Relaxed crystal structures

Mo15Os (Pm-3m), relaxed in r2SCAN:
{"group": "Pm-3m", "cell": {"a": 6.288}, "sites": [["Os", "1a", 0, 0, 0], ["Mo", "1b", 0.5, 0.5, 0.5], ["Mo", "3c", 0, 0.5, 0.5], ["Mo", "3d", 0.5, 0, 0], ["Mo", "8g", 0.2513, 0.2513, 0.2513]]}
